Relaxed structures: Pca21 ZrO2(210) on R-3c NaNO3(10-11)

1 cell of ZrO2(210) on 2 of NaNO3(10-11), with [001] along [1-210]; the film is strained by −1.0% and −3.4% in the plane and +2.0% along its normal. The learned potential PET-MAD placed the film on the substrate, for up to three pairs of terminations. DFT then relaxed up to 6 Å on each side of the interface, with the rest of the substrate held and the rest of the film rigid, and the same atoms of each slab alone.

The interface (18 N, 18 Na, 118 O and 32 Zr atoms), relaxed in r2SCAN+rVV10:
186
Lattice="5.0344 0 0 0 11.029 0 0 0 51.84" pbc="T T F"
O 2.868 3.897 6.631
Na 5.017 2.943 6.696
O 0.993 0.867 6.892
O 4.028 0.072 7.114
N 0.154 0.173 7.529
N 2.373 4.576 7.554
O 1.131 4.785 7.562
O 3.084 5.034 8.472
O 0.51 10.669 8.61
Na 2.519 0.819 8.715
Na 4.998 6.46 8.712
O 1.865 7.778 8.716
O 4.279 2.39 8.831
O 1.226 2.639 9.668
N 2.499 8.107 9.724
O 3.756 8.107 9.707
N 5.017 2.671 9.798
Na 0.002 9.757 10.729
O 3.203 0.174 10.818
Na 2.53 4.263 10.78
O 0.665 5.679 10.815
O 1.907 8.442 10.783
O 4.502 2.991 10.888
O 1.302 0.416 11.821
O 3.812 5.928 11.835
N 2.549 0.422 11.854
N 0.024 5.938 11.857
O 3.146 0.689 12.918
Na 0 2.067 12.918
O 1.888 3.446 12.918
O 0.629 6.203 12.918
Na 2.517 7.582 12.918
O 4.405 8.96 12.918
N 2.517 3.733 13.97
O 3.776 3.733 13.97
N 0 9.248 13.97
O 1.258 9.248 13.97
O 0.629 1.263 15.021
O 1.888 4.02 15.021
Na 0 5.399 15.021
O 3.146 6.778 15.021
O 4.405 9.535 15.021
Na 2.517 10.914 15.021
N 0 1.55 16.072
O 3.776 1.55 16.072
O 1.259 7.065 16.072
N 2.517 7.065 16.072
O 0.629 1.838 17.123
Na 2.517 3.216 17.124
O 4.405 4.595 17.124
O 3.146 7.352 17.123
Na 0 8.731 17.124
O 1.888 10.11 17.124
N 0 4.882 18.175
O 1.258 4.882 18.175
N 2.517 10.397 18.175
O 3.776 10.397 18.175
Na 0 1.034 19.227
O 3.146 2.412 19.227
O 4.405 5.17 19.227
Na 2.517 6.548 19.227
O 0.629 7.927 19.227
O 1.888 10.684 19.227
O 1.222 2.7 20.179
N 2.476 2.749 20.237
N 0.04 8.183 20.303
O 3.825 8.178 20.35
O 3.04 3.131 21.269
Na 0.066 4.324 21.251
O 0.703 8.442 21.337
Na 2.546 9.935 21.306
O 4.438 0.202 21.43
O 2.02 5.794 21.419
N 0.03 0.335 22.506
O 1.282 0.456 22.486
O 3.898 5.883 22.51
N 2.649 5.964 22.476
O 4.927 3.1 23.169
O 3.227 8.831 23.298
O 2.034 6.221 23.543
O 4.471 0.344 23.601
Na 0.194 7.554 23.555
N 4.888 3.337 24.352
Na 2.353 1.087 24.463
N 2.981 8.875 24.5
O 0.737 4.027 24.95
O 2.068 9.589 24.992
O 3.961 2.88 25.106
O 3.652 8.17 25.317
Na 2.595 5.57 25.717
O 1.446 1.693 26.49
O 1.126 7.226 26.547
Zr 0.265 3.179 27.089
Zr 2.284 8.711 27.255
O 1.509 4.726 27.45
O 4.03 4.919 27.488
O 1.056 10.236 27.57
O 3.583 10.34 27.69
O 3.665 2.454 28.042
Zr 2.35 0.857 28.122
Zr 0.29 6.337 28.184
O 3.668 7.644 28.316
O 1.136 2.765 29.012
Zr 2.792 4.18 29.025
O 1.181 8.126 29.1
Zr 4.954 9.873 29.27
O 1.281 0.369 29.807
O 1.453 5.628 29.877
O 3.805 0.551 29.973
O 4.005 5.747 30.023
Zr 2.7 7.302 30.412
O 3.341 9.175 30.398
Zr 0.117 1.965 30.703
O 3.432 3.148 30.708
O 0.769 9.675 31.448
Zr 2.606 10.781 31.512
O 0.882 3.623 31.781
Zr 0.14 5.476 31.767
O 1.414 7.113 32.075
O 1.396 1.26 32.304
O 3.912 7.225 32.257
O 3.931 1.346 32.449
O 3.341 4.864 32.714
Zr 2.655 2.985 32.783
Zr 0.155 8.683 33.063
O 3.316 9.742 33.08
O 0.8 5.432 33.862
Zr 2.672 6.489 33.879
Zr 0.138 1.159 34.16
O 0.821 10.307 34.227
O 1.413 2.799 34.494
O 3.912 2.886 34.641
O 1.396 7.949 34.688
O 3.931 8.036 34.833
O 3.341 0.526 35.098
Zr 2.655 9.675 35.166
Zr 0.155 4.344 35.447
O 3.316 5.403 35.464
O 0.8 1.093 36.246
Zr 2.672 2.15 36.263
Zr 0.138 7.849 36.543
O 0.821 5.968 36.611
O 1.413 9.489 36.878
O 3.912 9.576 37.025
O 1.396 3.611 37.072
O 3.931 3.697 37.217
O 3.341 7.216 37.482
Zr 2.655 5.336 37.55
Zr 0.155 0.005 37.83
O 3.316 1.064 37.847
O 0.8 7.783 38.63
Zr 2.672 8.84 38.647
Zr 0.138 3.51 38.927
O 0.821 1.629 38.995
O 1.413 5.15 39.262
O 3.912 5.237 39.409
O 1.396 10.301 39.455
O 3.931 10.387 39.601
Zr 2.667 1.016 39.934
O 3.393 2.874 39.918
Zr 0.084 6.744 40.199
O 3.285 7.824 40.262
O 0.909 3.359 41.01
Zr 2.625 4.539 40.985
O 0.828 8.347 41.303
Zr 0.2 10.231 41.268
O 1.491 0.759 41.654
O 1.286 5.948 41.746
O 3.971 0.855 41.829
O 3.797 6.103 41.937
Zr 2.428 7.628 42.435
O 3.695 9.392 42.571
Zr 0.276 2.292 42.683
O 3.629 3.692 42.666
O 1.145 9.911 43.34
Zr 2.806 0.18 43.551
Zr 4.873 5.666 43.646
O 1.111 4.051 43.707
O 1.061 7.225 44.042
O 1.537 1.614 44.156
O 3.57 7.311 44.151
O 4.04 1.753 44.298
Zr 4.762 8.877 44.324
Zr 2.818 3.315 44.5
O 3.558 10.187 45.13
O 3.882 4.792 45.2

The strained slab of Pca21 ZrO2(210) alone (64 O and 32 Zr atoms), relaxed in r2SCAN+rVV10:
96
Lattice="5.0344 0 0 0 11.029 0 0 0 32" pbc="T T F"
O 1.384 1.694 6.66
O 1.065 7.323 6.731
Zr 0.311 3.178 7.331
O 1.541 4.728 7.543
Zr 2.259 8.653 7.516
O 4.067 4.877 7.693
O 1.056 10.208 7.703
O 3.586 10.301 7.821
O 3.647 2.436 8.149
Zr 2.359 0.833 8.207
Zr 0.303 6.311 8.291
O 3.677 7.614 8.511
O 1.122 2.795 9.176
Zr 2.805 4.196 9.163
O 1.195 8.129 9.277
Zr 4.955 9.887 9.417
O 1.297 0.381 9.927
O 1.472 5.629 10.011
O 3.818 0.544 10.113
O 4.022 5.728 10.194
O 3.35 9.172 10.548
Zr 2.729 7.284 10.574
O 3.438 3.133 10.845
Zr 0.12 1.954 10.864
O 0.774 9.691 11.598
Zr 2.613 10.777 11.651
O 0.892 3.618 11.933
Zr 0.158 5.471 11.913
O 1.424 7.114 12.225
O 3.924 7.223 12.404
O 1.408 1.258 12.451
O 3.942 1.344 12.596
Zr 2.666 2.983 12.93
O 3.352 4.863 12.862
Zr 0.167 8.681 13.21
O 3.328 9.74 13.227
O 0.811 5.43 14.009
Zr 2.683 6.487 14.027
Zr 0.149 1.157 14.307
O 0.833 10.306 14.374
O 1.425 2.797 14.642
O 3.924 2.884 14.788
O 1.408 7.948 14.835
O 3.942 8.035 14.98
O 3.352 0.524 15.245
Zr 2.666 9.673 15.314
Zr 0.167 4.342 15.594
O 3.328 5.401 15.611
O 0.811 1.091 16.393
Zr 2.683 2.148 16.411
Zr 0.149 7.847 16.691
O 0.833 5.966 16.758
O 1.425 9.488 17.026
O 1.408 3.609 17.219
O 3.924 9.574 17.172
O 3.942 3.696 17.364
O 3.352 7.214 17.629
Zr 2.666 5.334 17.698
Zr 0.167 0.003 17.978
O 3.328 1.062 17.995
O 0.811 7.782 18.777
Zr 2.683 8.838 18.795
O 0.833 1.627 19.142
Zr 0.149 3.508 19.075
O 1.425 5.149 19.409
O 3.924 5.235 19.556
O 1.408 10.299 19.603
O 3.942 10.386 19.748
Zr 2.679 1.014 20.081
O 3.404 2.872 20.066
Zr 0.095 6.742 20.347
O 3.296 7.823 20.409
Zr 2.636 4.537 21.133
O 0.92 3.357 21.158
Zr 0.212 10.229 21.415
O 0.839 8.345 21.451
O 1.503 0.757 21.802
O 1.298 5.946 21.894
O 3.982 0.853 21.976
O 3.809 6.101 22.085
Zr 2.44 7.626 22.583
O 3.706 9.39 22.718
Zr 0.287 2.29 22.83
O 3.641 3.69 22.814
O 1.157 9.909 23.488
Zr 2.818 0.179 23.698
Zr 4.885 5.664 23.794
O 1.122 4.049 23.854
O 1.072 7.224 24.189
O 1.548 1.612 24.303
O 3.581 7.31 24.298
O 4.052 1.752 24.446
Zr 4.774 8.876 24.472
Zr 2.83 3.313 24.648
O 3.894 4.79 25.348
O 3.57 10.185 25.277
